Relaxed structures from a DFT study of Cl at the Σ5 (001) twist grain boundary in bcc Mo

They can include metastable forms and reference structures, such as a clean host or a free molecule. Learned potentials proposed many of the starting structures, and made any amorphous part.

A bicrystal and its third vector (ClMo164), relaxed in r2SCAN:
165
Lattice="9.9636 0 0.0002 0 9.9636 -0.0005 -1.9837 1.983 26.3221" pbc="T T T"
Mo 8.534 0.083 0.005
Mo 5.403 1.906 0.006
Mo 3.563 5.058 -0.001
Mo 2.549 2.238 0.391
Mo 6.416 4.725 0.391
Mo 7.53 7.224 0.391
Mo 1.428 9.71 0.392
Mo 3.64 0.341 1.722
Mo 0.344 1.648 1.728
Mo 8.618 5.325 1.727
Mo 5.33 6.623 1.728
Mo 7.369 2.419 1.923
Mo 4.482 3.484 1.943
Mo 1.6 4.548 1.92
Mo 2.384 7.402 1.92
Mo 9.462 8.467 1.944
Mo 6.58 9.529 1.921
Mo 8.488 0.491 3.421
Mo 5.459 1.495 3.413
Mo 2.486 2.451 3.399
Mo 9.465 3.482 3.413
Mo 6.481 4.515 3.401
Mo 3.508 5.472 3.417
Mo 0.475 6.474 3.413
Mo 7.469 7.431 3.403
Mo 4.485 8.464 3.407
Mo 1.497 9.497 3.396
Mo 3.489 0.486 4.937
Mo 0.493 1.503 4.943
Mo 8.47 5.468 4.949
Mo 5.478 6.481 4.942
Mo 7.469 2.487 4.99
Mo 4.485 3.482 4.997
Mo 1.497 4.48 4.989
Mo 2.486 7.467 4.978
Mo 9.464 8.465 5
Mo 6.482 9.46 4.993
Mo 6.478 4.482 6.546
Mo 4.49 8.465 6.541
Mo 1.488 9.465 6.534
Mo 5.476 1.495 6.555
Mo 2.488 2.489 6.55
Mo 9.463 3.484 6.552
Mo 3.493 5.469 6.56
Mo 0.498 6.469 6.554
Mo 7.479 7.468 6.557
Mo 8.466 10.455 6.565
Mo 0.495 1.495 8.101
Mo 7.483 2.488 8.123
Mo 8.46 5.478 8.114
Mo 5.48 6.469 8.101
Mo 2.493 7.468 8.087
Mo -0.501 8.457 8.148
Mo 6.483 9.468 8.146
Mo 3.484 10.461 8.079
Mo 4.491 3.468 8.155
Mo 1.489 4.494 8.152
Mo 4.525 8.463 9.65
Mo 1.456 9.465 9.643
Mo 5.474 1.496 9.689
Mo 2.486 2.533 9.706
Mo -0.488 3.482 9.696
Mo 6.467 4.484 9.691
Mo 3.494 5.431 9.708
Mo 0.506 6.47 9.691
Mo 7.501 7.507 9.731
Mo 8.445 10.422 9.734
Mo 2.579 7.428 11.07
Mo 3.403 10.501 11.066
Mo 0.487 1.511 11.181
Mo 7.555 2.562 11.204
Mo 8.39 5.402 11.204
Mo 5.497 6.455 11.18
Mo 4.641 3.348 11.414
Mo 1.337 4.616 11.42
Mo -0.319 8.353 11.372
Mo 6.296 9.576 11.38
Mo 7.505 7.689 12.725
Mo 8.437 10.239 12.728
Mo 2.435 2.74 12.765
Mo 3.545 5.22 12.763
Cl 2.988 8.966 12.813
Mo -0.489 3.074 13.107
Mo 6.467 4.887 13.108
Mo 4.991 7.762 13.452
Mo 0.985 10.164 13.458
Mo 6.689 2.078 13.583
Mo -0.709 5.88 13.583
Mo 1.684 6.979 13.578
Mo 4.304 10.937 13.571
Mo 4.802 3.179 14.899
Mo 1.183 4.774 14.886
Mo -0.173 8.133 14.948
Mo 6.158 9.788 14.942
Mo 1.942 1.927 15.15
Mo 7.974 3.981 15.145
Mo 4.045 6.03 15.148
Mo 6.971 6.861 15.148
Mo -0.988 11.063 15.149
Mo 2.992 8.961 15.213
Mo 6.933 1.98 16.603
Mo -0.014 2.997 16.638
Mo 5.999 4.962 16.643
Mo -0.948 5.978 16.604
Mo 1.952 6.963 16.596
Mo 4.034 10.956 16.597
Mo 2.993 3.979 16.656
Mo 4.991 7.968 16.658
Mo 7.976 8.961 16.663
Mo 0.995 9.954 16.663
Mo 1.999 1.978 18.221
Mo 4.976 2.984 18.16
Mo 7.973 3.976 18.221
Mo 1.006 4.975 18.161
Mo 3.988 5.977 18.213
Mo 6.982 6.955 18.225
Mo -0.007 7.971 18.172
Mo 2.992 8.958 18.224
Mo 5.989 9.951 18.173
Mo -0.994 10.966 18.217
Mo 6.974 1.988 19.763
Mo 0.003 2.987 19.773
Mo 2.991 3.975 19.777
Mo 5.983 4.969 19.778
Mo -0.993 5.97 19.771
Mo 1.992 6.97 19.756
Mo 4.984 7.963 19.782
Mo 7.974 8.957 19.779
Mo 1.003 9.954 19.789
Mo 3.989 10.952 19.765
Mo 4.983 2.982 21.321
Mo 0.999 4.976 21.33
Mo 3.987 5.967 21.336
Mo 0.004 7.963 21.325
Mo 5.98 9.96 21.331
Mo -0.994 10.948 21.338
Mo 1.988 1.985 21.377
Mo 7.984 3.974 21.378
Mo 6.97 6.967 21.379
Mo 3.003 8.955 21.379
Mo 6.975 2.004 22.906
Mo 0.003 2.981 22.911
Mo 2.994 3.955 22.914
Mo 6.016 4.976 22.922
Mo -1.03 5.965 22.923
Mo 1.994 6.985 22.903
Mo 4.985 7.964 22.917
Mo 7.976 8.937 22.915
Mo 1.034 9.958 22.926
Mo 3.951 10.947 22.92
Mo 4.986 2.978 24.373
Mo 1.069 5.078 24.402
Mo 3.923 5.863 24.4
Mo 0.004 7.959 24.378
Mo 6.048 10.06 24.401
Mo -1.06 10.845 24.402
Mo 1.844 2.135 24.595
Mo -1.836 3.824 24.592
Mo 6.83 7.114 24.596
Mo 3.144 8.808 24.591
Mo 6.228 4.911 25.93
Mo -1.235 6.023 25.933
Mo 1.244 9.894 25.934
Mo 3.743 11.007 25.931
Mo -1.572 8.877 26.317

A bicrystal and its third vector (ClMo82), relaxed in r2SCAN:
83
Lattice="4.9818 -4.9818 0 4.9818 4.9818 -0.0007 -1.986 1.9824 26.4233" pbc="T T T"
Mo 8.54 0.086 0.004
Mo 1.431 -0.254 0.389
Mo 2.551 2.243 0.39
Mo 5.329 -3.337 1.725
Mo 3.637 0.346 1.724
Mo 6.581 -0.433 1.918
Mo 7.365 2.421 1.92
Mo 4.48 3.487 1.942
Mo 4.485 -1.498 3.407
Mo 1.498 -0.466 3.397
Mo 8.49 0.492 3.421
Mo 5.456 1.495 3.412
Mo 2.486 2.453 3.402
Mo 5.476 -3.478 4.94
Mo 3.488 0.487 4.94
Mo 6.481 -0.501 4.987
Mo 7.467 2.488 4.979
Mo 4.482 3.484 4.996
Mo 4.485 -1.497 6.544
Mo 1.491 -0.498 6.537
Mo 8.468 0.49 6.567
Mo 5.476 1.492 6.552
Mo 2.493 2.489 6.558
Mo 2.502 -2.494 8.092
Mo 6.481 -0.488 8.148
Mo 3.476 0.498 8.083
Mo 0.496 1.492 8.101
Mo 4.481 3.47 8.151
Mo 1.465 -0.501 9.648
Mo 4.515 -1.496 9.655
Mo 8.461 0.45 9.746
Mo 5.481 1.493 9.676
Mo 2.501 2.534 9.74
Mo 2.567 -2.527 11.087
Mo 3.413 0.529 11.084
Mo 0.5 1.491 11.207
Mo 6.273 -0.377 11.446
Mo 4.687 3.36 11.439
Cl 2.992 -0.998 12.826
Mo 2.504 2.736 12.763
Mo 3.475 5.228 12.768
Mo 4.938 -2.145 13.521
Mo 1.042 0.145 13.524
Mo 4.317 0.952 13.632
Mo 6.649 2.027 13.635
Mo 6.156 -0.175 15.025
Mo 4.811 3.155 15.031
Mo 2.992 -1.001 15.286
Mo -0.99 1.069 15.253
Mo 1.994 1.912 15.252
Mo 4.034 0.992 16.696
Mo 6.932 1.989 16.694
Mo 4.98 -1.997 16.75
Mo 1.004 -0.003 16.756
Mo 2.993 3.981 16.767
Mo 2.991 -1.003 18.32
Mo 5.987 -0.009 18.275
Mo -0.996 1.003 18.32
Mo 1.999 1.976 18.327
Mo 4.975 2.989 18.274
Mo 1.001 -0.009 19.885
Mo 3.988 0.991 19.868
Mo 6.973 1.99 19.86
Mo 0.001 2.986 19.879
Mo 2.99 3.976 19.884
Mo 5.979 -0.001 21.435
Mo 4.983 2.983 21.426
Mo 3.986 5.968 21.438
Mo 3.001 -1.005 21.48
Mo 1.986 1.988 21.479
Mo 1.033 -0.003 23.025
Mo 3.951 0.984 23.023
Mo 6.974 2.007 23.005
Mo 0.001 2.984 23.013
Mo 2.991 3.956 23.018
Mo 6.047 0.101 24.504
Mo 4.984 2.98 24.476
Mo 3.921 5.865 24.501
Mo 3.144 -1.157 24.695
Mo 1.842 2.135 24.696
Mo 1.245 -0.071 26.033
Mo 3.741 1.046 26.03
Mo 3.412 3.894 26.42
